Relaxed surfaces of Sc2S3 (Fddd)

Miller indices refer to the conventional cell with roughly a = 7.4 Å, b = 10.4 Å, c = 22.1 Å. A slab's termination, or an adsorbate's site, needn't be the most stable one. Unless it was free, the lattice is the bulk crystal's, which may come from another functional.

A (103) slab (48 S and 32 Sc atoms), relaxed in r2SCAN:
80
Lattice="10.4178 0 0 0 15.6846 0 0 0 22.9161" pbc="T T F"
S 1.173 3.892 7.187
S 4.036 11.735 7.187
S 9.161 1.397 7.251
S 6.465 9.24 7.251
S 3.943 1.16 7.527
S 1.265 9.002 7.527
S 6.637 3.734 7.567
S 9.198 6.499 7.579
S 3.838 6.699 7.563
S 8.99 11.576 7.567
S 6.428 14.342 7.579
S 1.371 14.542 7.563
Sc 6.657 1.275 7.664
Sc 1.249 1.38 7.704
Sc 9.141 3.851 7.682
Sc 1.368 6.401 7.698
Sc 8.97 9.118 7.664
Sc 3.96 9.222 7.704
Sc 6.485 11.693 7.682
Sc 3.841 14.243 7.698
Sc 3.914 1.304 10.11
S 6.483 1.26 10.124
Sc 6.511 3.907 10.091
Sc 3.955 6.474 10.062
Sc 1.295 9.146 10.11
S 9.143 9.103 10.124
Sc 9.116 11.749 10.091
Sc 1.254 14.316 10.062
S 1.354 1.233 10.184
S 3.968 3.883 10.243
S 9.096 3.97 10.187
S 6.535 6.465 10.206
Sc 9.102 6.529 10.166
S 1.306 6.554 10.156
S 3.855 9.075 10.184
S 1.241 11.726 10.243
S 6.531 11.812 10.187
S 9.091 14.308 10.206
S 3.903 14.396 10.156
Sc 6.524 14.371 10.166
S 3.855 1.31 12.732
S 6.535 3.92 12.71
S 9.096 6.415 12.73
S 3.968 6.502 12.673
S 1.354 9.152 12.732
S 9.091 11.762 12.71
S 1.241 14.344 12.673
S 6.531 14.257 12.73
Sc 1.295 1.239 12.806
S 9.143 1.282 12.792
S 1.306 3.831 12.76
Sc 9.102 3.856 12.75
Sc 6.511 6.478 12.825
Sc 3.914 9.081 12.806
S 6.483 9.125 12.792
S 3.903 11.673 12.76
Sc 6.524 11.699 12.75
Sc 9.116 14.32 12.825
Sc 3.955 3.911 12.854
Sc 1.254 11.754 12.854
Sc 3.96 1.163 15.212
Sc 1.368 3.984 15.218
Sc 9.141 6.534 15.234
Sc 1.249 9.005 15.212
Sc 3.841 11.826 15.218
Sc 6.485 14.377 15.234
Sc 8.97 1.267 15.252
S 9.198 3.886 15.337
S 6.637 6.651 15.349
Sc 6.657 9.11 15.252
S 6.428 11.728 15.337
S 8.99 14.494 15.349
S 1.265 1.383 15.389
S 3.838 3.686 15.353
S 3.943 9.225 15.389
S 1.371 11.528 15.353
S 6.465 1.146 15.665
S 1.173 6.493 15.729
S 9.161 8.988 15.665
S 4.036 14.335 15.729

A (315) slab (60 S and 40 Sc atoms), relaxed in r2SCAN:
100
Lattice="14.2979 0 0 -6.6828 14.1401 0 0 0 25.4954" pbc="T T F"
S -4.005 12.68 7.196
S 4.016 10.049 7.777
S 0.673 8.117 8.023
S 12.684 0.183 8.116
Sc 7.372 2.802 8.108
S -2.74 6.555 8.182
Sc -5.872 13.697 8.201
S 8.272 4.973 8.321
S 5.128 3.379 8.389
Sc 1.559 10.386 8.595
Sc 4.652 12.251 8.629
S 1.467 1.827 8.691
S -0.838 11.154 8.707
Sc -1.635 8.778 8.784
Sc 9.4 7.394 8.996
S -3.997 9.621 9.116
S 2.384 12.796 9.137
Sc 5.85 5.709 9.201
Sc -3.126 11.969 9.321
Sc -0.83 2.382 9.425
S 3.619 6.642 9.505
S 6.896 7.985 9.494
S 0.126 4.803 9.844
Sc 4.503 8.929 10.041
S 11.154 3.311 10.126
S 7.8 1.879 10.242
S 4.458 0.236 10.323
Sc 1.269 7.192 10.256
Sc -2.174 5.676 10.474
S -5.424 12.791 10.462
S 5.31 11.308 10.8
Sc 5.334 2.575 10.851
Sc 8.824 4.174 10.923
S 2.155 9.597 10.874
Sc 2.097 1.02 11.008
S -1.117 7.941 11.081
S 9.708 6.503 11.275
S 6.429 4.952 11.458
Sc 2.912 12.027 11.488
S 3.044 3.325 11.614
S -0.331 1.8 11.753
Sc 7.318 7.386 12.021
S 10.6 0.25 12.088
Sc 0.652 4.154 12.281
S -2.742 11.309 12.256
S 0.661 12.854 12.29
S 8.225 9.713 12.545
Sc 11.613 2.578 12.6
S 5.028 8.211 12.633
Sc -1.766 13.589 12.676
Sc 8.302 1.058 12.819
S 1.507 6.436 12.862
Sc -5.078 12.069 12.895
S -1.689 4.934 12.95
S 5.875 1.793 13.205
S 9.278 3.338 13.239
Sc 5.883 10.493 13.215
S 2.619 0.257 13.407
Sc -0.782 7.261 13.474
S 6.866 12.847 13.742
S 3.491 11.322 13.882
Sc 3.624 2.62 14.007
S 0.107 9.696 14.038
S -3.172 8.145 14.22
S 7.653 6.706 14.414
Sc 4.439 13.627 14.488
S 4.38 5.05 14.621
Sc -2.288 10.473 14.572
Sc 1.201 12.072 14.645
S 1.225 3.339 14.695
S 11.96 1.856 15.033
Sc 8.71 8.971 15.021
S 8.76 0.271 15.172
Sc 5.267 7.455 15.24
S -1.265 12.768 15.253
S -4.618 11.337 15.37
Sc 2.033 5.718 15.455
S 6.41 9.845 15.651
S -0.36 6.662 16.002
S 2.917 8.005 15.99
Sc 7.366 12.265 16.07
Sc 9.662 2.678 16.175
Sc 0.686 8.938 16.294
S 4.152 1.851 16.358
S 10.532 5.026 16.38
Sc -2.865 7.253 16.499
Sc 8.171 5.869 16.711
S 7.373 3.493 16.788
S 5.069 12.821 16.805
Sc 1.884 2.396 16.866
Sc 4.976 4.261 16.9
S 1.408 11.268 17.106
S -1.737 9.674 17.174
Sc 12.408 0.95 17.294
S 9.276 8.092 17.313
S 0.535 0.324 17.38
Sc -0.836 11.845 17.388
S 5.862 6.53 17.472
S 2.519 4.598 17.718
S 10.541 1.968 18.299

A (102) slab (48 S and 32 Sc atoms), relaxed in r2SCAN:
80
Lattice="10.4178 0 0 5.2089 13.3153 0 0 0 26.8747" pbc="T T F"
S 11.461 3.796 6.993
S 6.758 4.107 7.511
Sc 9.235 3.861 7.797
S 9.084 1.478 8
S 3.947 1.582 8.052
Sc 1.262 1.683 8.128
Sc 6.593 1.718 8.202
S 6.612 12.51 8.612
S 9.288 9.892 8.686
S 11.644 12.499 8.69
Sc 9.071 12.427 8.792
S 14.211 9.854 9.177
S 11.678 7.489 9.323
Sc 11.726 9.983 9.278
S 6.504 7.427 9.572
Sc 3.751 7.461 9.693
Sc 9.196 7.651 9.736
Sc 6.536 4.911 9.927
S 9.118 5.076 10.014
S 3.961 4.881 10.083
Sc 3.892 2.306 10.545
S 1.347 2.191 10.601
S 6.454 2.284 10.592
Sc 6.477 12.96 11.065
S 14.3 12.994 11.229
S 9.115 13.094 11.17
Sc 11.719 13.092 11.222
Sc 14.317 10.469 11.644
S 11.73 10.571 11.715
S 6.454 10.471 11.778
S 3.935 7.877 12.122
Sc 6.502 7.897 12.104
S 9.065 7.863 12.194
S 6.526 5.38 12.502
Sc 3.913 5.344 12.615
Sc 9.123 5.277 12.605
S 11.728 5.3 12.689
Sc 1.292 2.773 13.143
S 3.856 2.849 13.099
S 9.168 2.796 13.25
S 1.25 0.199 13.625
Sc 9.126 0.222 13.731
S 6.562 0.146 13.775
S 14.316 11.011 14.186
Sc 6.504 11.034 14.27
Sc 11.713 10.966 14.26
S 9.101 10.931 14.372
S 6.562 8.448 14.681
Sc 9.125 8.413 14.771
S 11.692 8.434 14.753
S 9.173 5.84 15.097
S 3.896 5.739 15.16
Sc 11.727 5.842 15.23
S 1.327 3.317 15.646
Sc 3.907 3.218 15.653
S 6.511 3.216 15.704
Sc 9.15 3.351 15.81
S 3.964 0.711 16.283
Sc 6.525 0.689 16.329
S 9.071 0.804 16.274
S 11.666 11.43 16.792
S 6.508 11.235 16.861
Sc 9.091 11.4 16.948
Sc 6.431 8.659 17.139
Sc 11.875 8.85 17.182
S 9.123 8.883 17.303
Sc 3.901 6.328 17.597
S 3.948 8.822 17.551
S 11.834 6.457 17.698
Sc 6.556 3.884 18.083
S 3.983 3.812 18.185
S 6.339 6.418 18.189
S 9.015 3.801 18.263
Sc 3.825 1.277 18.672
Sc 9.156 1.312 18.747
S 6.471 1.414 18.823
S 1.334 1.518 18.875
Sc 6.391 12.449 19.077
S 8.868 12.204 19.364
S 14.583 12.515 19.882
